Relaxed crystal structures

InAsO4 (P21/c), relaxed in r2SCAN:
{"group": "P2_1/c", "cell": {"a": 5.463, "b": 4.675, "c": 5.369, "beta": 109.75}, "sites": [["In", "2a", 0, 0, 0], ["As", "2d", 0.5, 0, 0.5], ["O", "4e", 0.1837, 0.1489, 0.3897], ["O", "4e", 0.3727, 0.7246, 0.6891]]}

BiInO4 (P21/c), relaxed in r2SCAN:
{"group": "P2_1/c", "cell": {"a": 5.918, "b": 4.916, "c": 5.967, "beta": 112.1}, "sites": [["In", "2a", 0, 0, 0], ["Bi", "2d", 0.5, 0, 0.5], ["O", "4e", 0.1638, 0.1894, 0.3516], ["O", "4e", 0.3472, 0.7092, 0.6633]]}

GaAsO4 (P21/c), relaxed in r2SCAN:
{"group": "P2_1/c", "cell": {"a": 5.295, "b": 4.45, "c": 5.271, "beta": 113.48}, "sites": [["Ga", "2a", 0, 0, 0], ["As", "2d", 0.5, 0, 0.5], ["O", "4e", 0.1702, 0.1751, 0.3632], ["O", "4e", 0.3574, 0.7124, 0.6686]]}
